Relaxed point defects in Y3IrO (Cmcm)

Each is one defect in a periodic cell, named by the atoms that it adds and removes. Nearby atoms may have rearranged, and its site needn't be the most stable one. Unless it was free, the lattice is the bulk crystal's, which may come from another functional.

One interstitial Be atom (BeIr14O14Y42, net moment 0.8 μB), relaxed in r2SCAN with the lattice free:
71
Lattice="0 0.0002 8.9551 13.0558 6.1475 -0.0001 26.1116 24.5901 -0.0005" pbc="T T T"
O 9.302 6.083 0.014
O 14.917 12.288 0.015
O 18.701 12.289 0.012
O 20.494 18.437 0.012
O 24.278 18.436 0.015
O 29.894 24.525 0.014
Y 13.07 10.794 0.508
Y 7.422 4.447 0.585
Y 16.801 10.653 0.553
Y 18.718 16.742 0.585
Y 22.395 16.801 0.553
Y 28.115 22.807 0.565
Y 37.192 28.954 0.565
Ir 5.531 2.95 2.253
Y 13.07 6.307 2.253
Y 9.342 6.822 2.253
Be 13.07 8.839 2.253
Ir 11.027 9.144 2.253
Ir 15.113 9.144 2.253
Y 14.949 13.113 2.253
Y 18.713 13.059 2.253
Ir 16.874 15.209 2.252
Ir 20.609 15.245 2.252
Y 20.483 19.206 2.252
Y 24.247 19.261 2.252
Ir 26.126 21.485 2.252
Y 29.853 25.264 2.252
Ir 35.377 27.504 2.252
Y 7.422 4.447 3.921
Y 18.718 16.742 3.92
Y 28.115 22.807 3.939
Y 37.192 28.955 3.939
Y 16.801 10.653 3.952
Y 13.07 10.794 3.997
Y 22.395 16.801 3.952
O 9.302 6.083 4.491
O 14.917 12.288 4.49
O 18.701 12.289 4.493
O 20.494 18.437 4.493
O 24.278 18.436 4.49
O 29.894 24.525 4.491
O 26.126 24.567 4.547
Y 11.285 7.847 5.002
Y 14.854 7.847 5.002
Y 16.885 13.953 5.073
Y 20.6 13.974 5.061
Y 22.31 20.1 5.073
Y 26.126 20.171 5.094
Y 31.651 26.269 5.061
Ir 3.701 3.166 6.73
Y 9.321 5.378 6.73
Ir 13.07 9.394 6.73
Y 18.675 11.509 6.73
Y 14.951 11.569 6.73
Ir 18.692 15.47 6.73
Ir 22.439 15.461 6.73
Y 20.52 17.656 6.73
Y 24.244 17.717 6.73
Ir 24.194 21.584 6.73
Ir 28.058 21.584 6.73
Y 26.126 23.742 6.73
Y 29.874 23.821 6.73
Ir 33.559 27.765 6.73
Y 16.885 13.953 8.387
Y 20.6 13.974 8.399
Y 22.31 20.1 8.387
Y 26.126 20.171 8.366
Y 31.651 26.269 8.399
Y 11.285 7.847 8.458
Y 14.854 7.847 8.458
O 26.126 24.567 8.912
